Relaxed surfaces of Ba4InPt11 (R-3m)

Miller indices refer to the conventional cell with roughly a = 9.2 Å, c = 16.3 Å. A slab's termination, or an adsorbate's site, needn't be the most stable one. Unless it was free, the lattice is the bulk crystal's, which may come from another functional.

A (0001) slab (8 Ba, 2 In and 22 Pt atoms), relaxed in r2SCAN with the first 16 atoms held:
32
Lattice="9.2118 0 0 -4.6059 7.9777 0 0 0 24.2517" pbc="T T F"
Ba 0 0 10.908
Ba 4.606 0 10.908
Ba -2.303 3.989 10.908
Ba 2.303 3.989 10.908
Pt 2.284 1.318 13.344
Pt 6.928 1.318 13.344
Pt 4.606 5.341 13.344
Pt 0 5.318 13.377
Pt 0 2.659 13.63
In 4.606 2.659 13.63
Pt -2.303 6.648 13.63
Pt 2.303 6.648 13.63
Pt 0 0 13.883
Pt -2.284 4 13.916
Pt 2.284 4 13.916
Pt 0 7.955 13.916
In 0 5.318 7.726
Pt 4.606 0.041 8.01
Pt 2.339 3.968 8.01
Pt 6.873 3.968 8.01
Pt 0 0 8.08
Pt 0 2.649 8.304
Pt -2.311 6.653 8.304
Pt 2.311 6.653 8.304
Pt 2.299 1.328 8.422
Pt 6.913 1.328 8.422
Pt 4.606 2.659 8.432
Pt 4.606 5.323 8.422
Ba 2.216 1.279 16.123
Ba 6.996 1.279 16.123
Ba 0 5.318 16.138
Ba 4.606 5.419 16.123
